Relaxed structures from a DFT study of Li on Os's site at the I2 stacking fault on (0001) in Os (P63/mmc)

They can include metastable forms and reference structures, such as a clean host or a free molecule. Learned potentials proposed many of the starting structures, and made any amorphous part.

A guest at one site (LiOs143), relaxed in r2SCAN:
144
Lattice="8.2144 -4.7426 0 0 9.4852 0 -1.3691 -0.7904 25.9871" pbc="T T T"
Os 6.845 -3.953 2.114
Os 2.737 -1.581 2.111
Os 5.476 -1.582 2.118
Os 1.368 0.79 2.127
Os 4.106 0.79 2.113
Os 6.844 0.79 2.117
Os -0.001 3.161 2.111
Os 2.737 3.161 2.113
Os 5.475 3.161 2.116
Os 1.368 5.533 2.118
Os 4.106 5.532 2.117
Os -0.001 7.905 2.114
Os 4.106 -2.372 4.276
Os 6.845 -2.372 4.287
Os -0.001 -0.001 4.273
Os 2.738 -0.001 4.274
Os 5.476 -0.001 4.275
Os 1.368 2.372 4.274
Os 4.106 2.37 4.287
Os 6.843 2.37 4.276
Os -0.001 4.742 4.276
Os 2.737 4.742 4.275
Os 5.474 4.742 4.276
Os 1.368 7.113 4.287
Os 6.849 -3.956 6.442
Os 2.739 -1.576 6.441
Os 1.369 0.79 6.446
Os 4.104 0.787 6.443
Os 6.846 0.791 6.442
Os 0.005 3.16 6.441
Os 2.733 3.161 6.443
Os 4.108 5.533 6.442
Os -0.001 7.909 6.442
Os 5.48 -1.583 6.455
Os 5.473 3.16 6.452
Os 1.369 5.537 6.455
Os 4.111 -2.372 8.579
Os 6.864 -2.382 8.599
Os 0.012 0.007 8.578
Os 2.727 0.007 8.58
Os 5.481 -0.001 8.578
Os 1.37 2.358 8.58
Os 4.09 2.361 8.599
Os 6.843 2.371 8.578
Os 0.001 4.747 8.579
Os 2.74 4.748 8.578
Os 5.474 4.741 8.578
Os 1.369 7.136 8.599
Os 5.469 -1.583 10.743
Os 6.842 0.79 10.734
Os 5.476 3.162 10.742
Os 1.363 5.528 10.743
Os 4.105 5.531 10.734
Os 6.79 -3.973 10.752
Os 2.779 -1.616 10.751
Li 1.368 0.79 10.817
Os 4.154 0.769 10.752
Os -0.01 3.215 10.751
Os 2.743 3.213 10.752
Os -0.045 7.867 10.752
Os 5.506 -3.147 13.003
Os 1.371 -0.836 13.022
Os 4.082 -0.774 12.976
Os 6.851 -0.814 13.002
Os -0.038 1.605 13.022
Os 2.782 1.606 13.02
Os 5.455 1.593 13.002
Os 1.371 3.922 12.976
Os 4.107 3.928 13.002
Os 6.878 3.971 12.978
Os 0.027 6.342 13.003
Os 2.72 6.34 13.002
Os 4.109 -2.372 15.161
Os 6.847 -2.372 15.153
Os 0.003 0.001 15.157
Os 2.734 0.002 15.156
Os 5.476 -0.003 15.162
Os 1.369 2.367 15.156
Os 4.105 2.37 15.154
Os 6.842 2.371 15.161
Os 0 4.744 15.161
Os 2.736 4.744 15.162
Os 5.475 4.74 15.161
Os 1.369 7.116 15.153
Os 5.476 -3.162 17.301
Os 1.369 -0.789 17.304
Os 4.105 -0.79 17.294
Os 6.845 -0.79 17.3
Os 0.001 1.58 17.304
Os 2.736 1.58 17.305
Os 5.477 1.58 17.3
Os 1.369 3.95 17.294
Os 4.106 3.953 17.3
Os 6.848 3.953 17.294
Os -0.001 6.324 17.301
Os 2.739 6.323 17.3
Os 4.109 -2.371 19.472
Os 6.846 -2.371 19.465
Os 0 0 19.474
Os 2.74 0 19.471
Os 5.477 0 19.473
Os 1.37 2.373 19.471
Os 4.109 2.372 19.466
Os 6.846 2.372 19.471
Os 0.001 4.744 19.472
Os 2.738 4.743 19.473
Os 5.477 4.743 19.471
Os 1.37 7.114 19.465
Os 5.477 -3.162 21.632
Os 1.37 -0.79 21.631
Os 4.108 -0.79 21.626
Os 6.846 -0.79 21.63
Os 0.001 1.581 21.631
Os 2.739 1.581 21.633
Os 5.477 1.581 21.629
Os 1.37 3.953 21.626
Os 4.108 3.953 21.629
Os 6.846 3.953 21.627
Os 0.001 6.324 21.632
Os 2.739 6.324 21.63
Os 4.108 -2.371 23.787
Os 6.846 -2.371 23.783
Os 0 0 23.792
Os 2.739 0 23.785
Os 5.476 0 23.788
Os 1.369 2.372 23.785
Os 4.107 2.371 23.783
Os 6.845 2.371 23.786
Os 0 4.743 23.787
Os 2.738 4.742 23.788
Os 5.476 4.742 23.786
Os 1.37 7.114 23.783
Os 5.476 -3.162 25.949
Os 1.369 -0.791 25.945
Os 4.107 -0.791 25.947
Os 6.845 -0.79 25.948
Os 0 1.581 25.945
Os 5.476 1.581 25.948
Os 1.369 3.952 25.947
Os 4.107 3.952 25.948
Os 6.845 3.952 25.942
Os -0.001 6.324 25.949
Os 2.738 6.323 25.948
Os 2.738 1.581 25.951

A guest at one site (LiOs143), relaxed in r2SCAN:
144
Lattice="8.2144 -4.7426 0 0 9.4852 0 -1.3691 -0.7904 25.9871" pbc="T T T"
Os 6.843 -3.951 2.115
Os 2.736 -1.58 2.127
Os 5.475 -1.581 2.116
Os 1.371 0.791 2.113
Os 4.106 0.791 2.116
Os 6.845 0.79 2.114
Os 0 3.159 2.127
Os 2.738 3.161 2.116
Os 5.478 3.163 2.128
Os 1.368 5.532 2.116
Os 4.107 5.533 2.114
Os 0 7.902 2.115
Os 4.104 -2.371 4.285
Os 6.843 -2.371 4.271
Os -0.001 0 4.287
Os 2.739 0.002 4.271
Os 5.476 0 4.277
Os 1.371 2.371 4.271
Os 4.109 2.372 4.283
Os 6.846 2.368 4.272
Os -0.001 4.74 4.285
Os 2.738 4.742 4.277
Os 5.474 4.745 4.272
Os 1.368 7.112 4.271
Os 6.858 -3.961 6.416
Os 5.474 -1.579 6.444
Os 1.358 0.784 6.416
Os 4.11 0.791 6.444
Os 6.844 0.788 6.445
Os 2.74 3.163 6.444
Os 1.37 5.53 6.444
Os 4.104 5.533 6.445
Os -0.001 7.919 6.416
Os 2.724 -1.572 6.451
Os 0 3.146 6.451
Os 5.491 3.17 6.452
Os 4.106 -2.369 8.582
Os 6.851 -2.373 8.583
Li 0 0 8.63
Os 2.733 -0.004 8.583
Os 5.477 0.001 8.585
Os 1.363 2.369 8.583
Os 4.11 2.373 8.581
Os 6.846 2.379 8.584
Os 0.001 4.74 8.582
Os 2.739 4.743 8.585
Os 5.483 4.739 8.584
Os 1.37 7.12 8.583
Os 2.711 -1.574 10.724
Os 5.472 -1.603 10.743
Os 4.089 0.804 10.745
Os 6.862 0.795 10.745
Os -0.007 3.135 10.724
Os 2.741 3.139 10.745
Os 5.49 3.169 10.725
Os 1.348 5.54 10.743
Os 4.119 5.545 10.745
Os 6.8 -3.928 10.799
Os 1.413 0.816 10.8
Os -0.002 7.852 10.799
Os 5.485 -3.169 12.973
Os 1.355 -0.777 12.992
Os 4.128 -0.784 13.006
Os 6.839 -0.773 13.005
Os 0.005 1.562 12.992
Os 2.724 1.573 12.972
Os 5.477 1.566 13.004
Os 1.385 3.967 13.006
Os 4.094 3.96 13.004
Os 6.865 3.963 12.999
Os -0.002 6.335 12.973
Os 2.75 6.309 13.005
Os 4.101 -2.369 15.164
Os 6.842 -2.371 15.165
Os 0 0 15.166
Os 2.738 0 15.163
Os 5.476 -0.001 15.154
Os 1.369 2.372 15.163
Os 4.111 2.373 15.166
Os 6.845 2.37 15.163
Os -0.001 4.736 15.164
Os 2.737 4.742 15.154
Os 5.475 4.743 15.163
Os 1.367 7.111 15.165
Os 5.475 -3.16 17.297
Os 1.37 -0.792 17.301
Os 4.107 -0.791 17.307
Os 6.845 -0.791 17.306
Os -0.001 1.582 17.301
Os 2.739 1.582 17.297
Os 5.476 1.581 17.302
Os 1.369 3.952 17.307
Os 4.107 3.952 17.302
Os 6.844 3.951 17.305
Os 0.001 6.322 17.297
Os 2.737 6.323 17.306
Os 4.108 -2.371 19.471
Os 6.846 -2.372 19.474
Os 0 0 19.467
Os 2.738 0.002 19.47
Os 5.477 0 19.463
Os 1.371 2.37 19.47
Os 4.109 2.372 19.474
Os 6.846 2.373 19.47
Os 0 4.743 19.471
Os 2.739 4.743 19.463
Os 5.478 4.743 19.47
Os 1.369 7.115 19.474
Os 5.477 -3.161 21.627
Os 1.37 -0.79 21.63
Os 4.108 -0.79 21.632
Os 6.845 -0.79 21.632
Os 0.001 1.581 21.63
Os 2.739 1.581 21.628
Os 5.477 1.581 21.63
Os 1.37 3.952 21.632
Os 4.108 3.953 21.63
Os 6.846 3.953 21.642
Os 0.001 6.324 21.627
Os 2.738 6.323 21.632
Os 4.107 -2.371 23.788
Os 6.845 -2.371 23.79
Os 0.001 0.001 23.781
Os 2.738 0 23.787
Os 5.476 0 23.784
Os 1.369 2.371 23.787
Os 4.108 2.372 23.791
Os 6.846 2.371 23.784
Os 0 4.742 23.788
Os 2.738 4.743 23.784
Os 5.476 4.743 23.784
Os 1.369 7.114 23.79
Os 5.476 -3.161 25.942
Os 1.368 -0.79 25.943
Os 4.107 -0.79 25.95
Os 6.845 -0.791 25.949
Os 0 1.58 25.943
Os 2.739 1.581 25.947
Os 5.476 1.582 25.943
Os 1.369 3.952 25.95
Os 4.108 3.952 25.943
Os 0 6.323 25.942
Os 2.737 6.324 25.949
Os 6.846 3.952 25.957

A guest at one site (LiOs143), relaxed in r2SCAN:
144
Lattice="8.2144 -4.7426 0 0 9.4852 0 -1.3691 -0.7904 25.9871" pbc="T T T"
Os 6.844 -3.954 2.115
Os 2.739 -1.582 2.114
Os 5.478 -1.582 2.123
Os 1.368 0.79 2.127
Os 4.109 0.789 2.114
Os 6.845 0.79 2.116
Os 0 3.162 2.114
Os 2.738 3.164 2.114
Os 5.474 3.16 2.122
Os 1.369 5.535 2.123
Os 4.107 5.532 2.116
Os -0.002 7.904 2.115
Os 2.73 0.005 4.249
Os 1.369 2.362 4.249
Os 4.11 -2.37 4.276
Os 6.856 -2.379 4.288
Os 0.007 0.004 4.251
Os 5.476 -0.003 4.276
Os 4.095 2.364 4.288
Os 6.842 2.372 4.275
Os 0.002 4.744 4.276
Os 2.736 4.744 4.276
Os 5.475 4.739 4.275
Os 1.368 7.127 4.288
Os 6.846 -3.951 6.445
Os 2.739 -1.583 6.446
Os 5.476 -1.581 6.446
Li 1.37 0.791 6.418
Os 4.108 0.792 6.445
Os 6.846 0.791 6.443
Os -0.001 3.164 6.446
Os 2.74 3.161 6.445
Os 5.478 3.163 6.447
Os 1.369 5.532 6.446
Os 4.108 5.533 6.443
Os 0.002 7.904 6.445
Os 4.113 -2.373 8.585
Os 6.858 -2.376 8.573
Os 0.019 0.011 8.606
Os 2.719 0.013 8.607
Os 5.481 -0.002 8.585
Os 1.371 2.348 8.607
Os 4.098 2.366 8.572
Os 6.842 2.37 8.586
Os 0.001 4.749 8.585
Os 2.739 4.748 8.585
Os 5.473 4.74 8.586
Os 1.371 7.127 8.573
Os 6.841 -3.976 10.749
Os 5.462 -1.576 10.738
Os 1.362 0.786 10.737
Os 4.107 0.765 10.747
Os 6.839 0.787 10.746
Os 2.716 3.175 10.747
Os 5.484 3.166 10.742
Os 1.366 5.518 10.738
Os 4.101 5.529 10.746
Os -0.023 7.912 10.749
Os 2.755 -1.572 10.75
Os 0.016 3.172 10.75
Os 5.492 -3.156 12.999
Os 1.373 -0.809 13.006
Os 4.106 -0.787 12.995
Os 6.853 -0.8 12.998
Os -0.014 1.594 13.006
Os 2.76 1.594 13.008
Os 5.468 1.587 12.997
Os 1.372 3.949 12.995
Os 4.108 3.942 12.997
Os 6.85 3.955 12.996
Os 0.013 6.334 12.999
Os 2.734 6.334 12.998
Os 4.106 -2.373 15.162
Os 6.844 -2.371 15.162
Os 0 0 15.162
Os 2.736 0 15.159
Os 5.476 -0.001 15.164
Os 1.368 2.37 15.159
Os 4.107 2.371 15.162
Os 6.844 2.369 15.161
Os -0.002 4.743 15.162
Os 2.737 4.743 15.164
Os 5.474 4.742 15.161
Os 1.368 7.112 15.162
Os 5.476 -3.164 17.303
Os 1.368 -0.79 17.303
Os 4.106 -0.791 17.299
Os 6.845 -0.79 17.303
Os 0 1.58 17.303
Os 2.736 1.58 17.303
Os 5.476 1.58 17.301
Os 1.368 3.951 17.299
Os 4.106 3.953 17.301
Os 6.846 3.952 17.299
Os -0.002 6.324 17.303
Os 2.738 6.323 17.303
Os 4.108 -2.37 19.472
Os 6.846 -2.371 19.469
Os 0 0 19.479
Os 2.74 0 19.47
Os 5.476 0 19.472
Os 1.37 2.372 19.47
Os 4.108 2.372 19.469
Os 6.845 2.373 19.471
Os 0.002 4.743 19.472
Os 2.738 4.743 19.472
Os 5.477 4.742 19.471
Os 1.37 7.114 19.469
Os 5.476 -3.162 21.633
Os 1.37 -0.79 21.629
Os 4.108 -0.791 21.631
Os 6.846 -0.789 21.631
Os 0.001 1.582 21.629
Os 2.739 1.581 21.633
Os 5.477 1.581 21.631
Os 1.369 3.953 21.631
Os 4.108 3.952 21.631
Os 6.846 3.953 21.629
Os 0 6.323 21.633
Os 2.74 6.324 21.631
Os 4.108 -2.372 23.788
Os 6.845 -2.371 23.782
Os 0 0 23.797
Os 2.738 0.001 23.783
Os 5.476 0 23.789
Os 1.369 2.371 23.783
Os 4.107 2.371 23.786
Os 6.846 2.372 23.784
Os 0 4.743 23.788
Os 2.738 4.743 23.789
Os 5.477 4.742 23.784
Os 1.369 7.114 23.782
Os 1.371 -0.791 25.947
Os 4.107 -0.791 25.949
Os 6.845 -0.79 25.949
Os 0 1.583 25.947
Os 5.476 1.581 25.948
Os 1.368 3.952 25.949
Os 4.107 3.952 25.948
Os 6.844 3.951 25.946
Os 2.739 6.323 25.949
Os 5.477 -3.162 25.955
Os 2.737 1.58 25.955
Os 0 6.325 25.955

A guest at one site (LiOs143), relaxed in r2SCAN:
144
Lattice="8.2144 -4.7426 0 0 9.4852 0 -1.3691 -0.7904 25.9871" pbc="T T T"
Os 6.845 -3.95 2.116
Os 2.737 -1.583 2.116
Os 5.474 -1.58 2.115
Li 1.369 0.79 2.121
Os 4.107 0.792 2.116
Os 6.844 0.79 2.116
Os -0.003 3.161 2.116
Os 2.74 3.161 2.116
Os 5.477 3.162 2.115
Os 1.369 5.531 2.115
Os 4.107 5.532 2.116
Os 0.001 7.903 2.116
Os 4.109 -2.371 4.276
Os 6.857 -2.379 4.262
Os 0.007 0.004 4.304
Os 2.73 0.004 4.304
Os 5.477 -0.002 4.277
Os 1.369 2.362 4.304
Os 4.095 2.364 4.262
Os 6.842 2.371 4.276
Os 0.001 4.744 4.276
Os 2.736 4.744 4.277
Os 5.475 4.74 4.276
Os 1.369 7.128 4.262
Os 6.845 -3.952 6.447
Os 2.739 -1.581 6.448
Os 5.48 -1.583 6.435
Os 1.369 0.79 6.432
Os 4.108 0.79 6.447
Os 6.846 0.791 6.444
Os 0 3.163 6.448
Os 2.738 3.163 6.447
Os 5.474 3.16 6.437
Os 1.369 5.537 6.435
Os 4.108 5.533 6.444
Os 0 7.904 6.447
Os 4.109 -2.371 8.583
Os 6.846 -2.371 8.578
Os -0.001 0 8.586
Os 2.74 0 8.587
Os 5.477 0 8.584
Os 1.37 2.373 8.587
Os 4.108 2.372 8.577
Os 6.847 2.372 8.583
Os 0.001 4.744 8.583
Os 2.739 4.743 8.584
Os 5.478 4.743 8.583
Os 1.37 7.114 8.578
Os 5.469 -1.579 10.743
Os 1.363 0.787 10.734
Os 6.839 0.787 10.743
Os 5.476 3.161 10.746
Os 1.367 5.526 10.743
Os 4.101 5.53 10.743
Os 6.843 -3.961 10.751
Os 2.74 -1.581 10.752
Os 4.106 0.783 10.751
Os 0.001 3.163 10.752
Os 2.731 3.165 10.751
Os -0.009 7.907 10.751
Os 5.485 -3.16 13.002
Os 1.377 -0.797 13
Os 4.107 -0.789 12.996
Os 6.852 -0.794 13
Os -0.002 1.591 13
Os 2.745 1.585 13.004
Os 5.476 1.587 12.998
Os 4.112 3.949 12.998
Os 1.37 3.952 12.996
Os 6.845 3.952 12.995
Os 0.006 6.33 13.002
Os 2.738 6.332 13
Os 4.107 -2.372 15.162
Os 6.845 -2.372 15.161
Os -0.001 -0.001 15.168
Os 2.737 0 15.161
Os 5.475 -0.001 15.162
Os 1.369 2.37 15.161
Os 4.106 2.37 15.162
Os 6.845 2.37 15.161
Os -0.001 4.743 15.162
Os 2.737 4.742 15.162
Os 5.475 4.743 15.161
Os 1.368 7.114 15.161
Os 5.475 -3.162 17.306
Os 1.369 -0.79 17.3
Os 4.107 -0.791 17.302
Os 6.844 -0.79 17.303
Os 0 1.58 17.3
Os 2.737 1.58 17.305
Os 5.476 1.58 17.302
Os 1.369 3.952 17.302
Os 4.106 3.953 17.302
Os 6.845 3.952 17.299
Os -0.001 6.323 17.306
Os 2.738 6.322 17.303
Os 4.108 -2.371 19.472
Os 6.846 -2.371 19.466
Os 0 0 19.484
Os 2.738 0 19.466
Os 5.477 0.001 19.474
Os 1.37 2.371 19.466
Os 4.108 2.372 19.471
Os 6.846 2.373 19.467
Os 0.001 4.744 19.472
Os 2.739 4.743 19.474
Os 5.478 4.743 19.467
Os 1.37 7.115 19.466
Os 5.478 -3.162 21.641
Os 1.371 -0.791 21.629
Os 4.108 -0.79 21.631
Os 6.846 -0.79 21.632
Os 0.001 1.583 21.629
Os 2.738 1.581 21.641
Os 5.477 1.581 21.631
Os 1.37 3.953 21.631
Os 4.108 3.953 21.631
Os 6.845 3.952 21.63
Os 0.001 6.325 21.641
Os 2.739 6.324 21.632
Os 4.11 -2.372 23.795
Os 6.846 -2.37 23.783
Os 0 0 23.797
Os 2.74 -0.002 23.783
Os 5.476 0 23.788
Os 1.368 2.373 23.783
Os 4.105 2.37 23.793
Os 6.844 2.371 23.784
Os 0 4.745 23.795
Os 2.738 4.743 23.788
Os 5.475 4.741 23.784
Os 1.371 7.114 23.783
Os 2.741 -3.161 25.947
Os -1.36 -0.785 25.921
Os 1.36 -0.784 25.92
Os 4.109 -0.792 25.947
Os 0.001 1.57 25.92
Os 5.474 1.581 25.947
Os 4.106 3.95 25.947
Os -1.367 3.954 25.947
Os 1.368 3.955 25.947
Os 5.488 -3.169 25.96
Os 2.726 1.574 25.959
Os 0 6.337 25.96

A guest at one site (LiOs143), relaxed in r2SCAN:
144
Lattice="8.2144 -4.7426 0 0 9.4852 0 -1.3691 -0.7904 25.9871" pbc="T T T"
Os 6.853 -3.959 2.141
Os 2.726 -1.574 2.102
Os 5.472 -1.582 2.116
Os 1.359 0.785 2.14
Os 4.108 0.794 2.117
Os 6.846 0.787 2.117
Os 0 3.148 2.102
Os 2.741 3.161 2.117
Os 5.488 3.168 2.102
Os 1.366 5.53 2.116
Os 4.105 5.535 2.117
Os -0.002 7.915 2.141
Os 4.104 -2.37 4.268
Os 6.843 -2.372 4.279
Os 0 0 4.262
Os 2.739 0.002 4.278
Os 5.476 0 4.274
Os 1.371 2.371 4.278
Os 4.109 2.372 4.27
Os 6.845 2.368 4.279
Os -0.001 4.739 4.268
Os 2.738 4.742 4.274
Os 5.474 4.744 4.279
Os 1.368 7.112 4.279
Os 6.844 -3.952 6.445
Os 2.738 -1.58 6.435
Os 5.477 -1.58 6.443
Os 1.37 0.791 6.446
Os 4.108 0.79 6.444
Os 6.846 0.791 6.444
Os 0 3.162 6.435
Os 2.738 3.163 6.444
Os 5.478 3.163 6.436
Os 1.37 5.533 6.443
Os 4.108 5.533 6.444
Os 0 7.903 6.445
Os 4.107 -2.37 8.584
Os 6.846 -2.372 8.589
Os 0.001 0.001 8.575
Os 2.738 0.001 8.587
Os 5.477 0 8.583
Os 1.37 2.371 8.587
Os 4.109 2.372 8.584
Os 6.846 2.373 8.588
Os 0.001 4.742 8.584
Os 2.739 4.743 8.583
Os 5.478 4.743 8.588
Os 1.369 7.114 8.589
Os 6.838 -3.95 10.748
Os 2.732 -1.584 10.742
Os 5.473 -1.584 10.744
Os 4.102 0.79 10.745
Os 6.843 0.79 10.746
Os -0.006 3.158 10.742
Os 2.735 3.158 10.745
Os 5.469 3.157 10.741
Os 1.365 5.532 10.744
Os 4.106 5.531 10.746
Os -0.001 7.897 10.748
Os 1.368 0.79 10.752
Os 5.478 -3.161 12.998
Os 1.371 -0.785 12.999
Os 4.113 -0.786 13.002
Os 6.847 -0.784 13.002
Os 0.006 1.58 12.999
Os 2.738 1.581 12.998
Os 5.482 1.58 13.001
Os 1.376 3.955 13.002
Os 4.109 3.958 13.001
Os 6.851 3.956 13.012
Os 0.001 6.325 12.998
Os 2.744 6.322 13.002
Os 4.105 -2.371 15.163
Os 6.844 -2.371 15.164
Os -0.001 -0.001 15.159
Os 2.738 0 15.162
Os 5.475 -0.001 15.162
Os 1.368 2.371 15.162
Os 4.107 2.371 15.165
Os 6.845 2.371 15.159
Os -0.001 4.741 15.163
Os 2.737 4.742 15.162
Os 5.475 4.742 15.159
Os 1.368 7.113 15.164
Os 5.476 -3.161 17.298
Os 1.368 -0.791 17.298
Os 4.107 -0.791 17.304
Os 6.845 -0.792 17.304
Os -0.001 1.58 17.298
Os 2.739 1.581 17.302
Os 5.476 1.581 17.299
Os 1.369 3.952 17.304
Os 4.107 3.952 17.299
Os 6.845 3.952 17.313
Os 0 6.323 17.298
Os 2.737 6.324 17.304
Os 4.108 -2.371 19.473
Os 6.846 -2.373 19.481
Os 0.003 0.002 19.468
Os 2.739 0.001 19.472
Os 5.477 0.001 19.472
Os 1.371 2.371 19.472
Os 4.11 2.373 19.482
Os 6.846 2.369 19.468
Os 0 4.743 19.473
Os 2.739 4.743 19.472
Os 5.475 4.745 19.468
Os 1.368 7.115 19.481
Os 5.476 -3.161 21.629
Os 1.371 -0.789 21.629
Os 4.108 -0.79 21.631
Os 6.846 -0.793 21.639
Os 0.002 1.582 21.629
Os 2.741 1.583 21.639
Os 5.478 1.58 21.629
Os 1.37 3.953 21.631
Os 4.107 3.954 21.629
Os 6.847 3.953 21.64
Os 0 6.323 21.629
Os 2.736 6.325 21.639
Os 4.104 -2.37 23.786
Os 6.845 -2.386 23.799
Os -0.009 -0.005 23.762
Os 2.741 0.002 23.785
Os 5.477 -0.003 23.785
Os 1.372 2.372 23.785
Os 4.12 2.379 23.799
Os 6.845 2.384 23.762
Os -0.001 4.74 23.786
Os 2.736 4.745 23.785
Os 5.487 4.736 23.762
Os 1.356 7.121 23.799
Os 5.476 -3.159 25.947
Os 1.371 -0.792 25.947
Os 4.107 -0.79 25.948
Os 6.845 -0.789 25.947
Os -0.001 1.583 25.947
Os 2.737 1.58 25.947
Os 5.474 1.58 25.947
Os 1.369 3.952 25.948
Os 4.105 3.95 25.947
Li 6.845 3.952 25.948
Os 0.002 6.321 25.947
Os 2.739 6.323 25.947
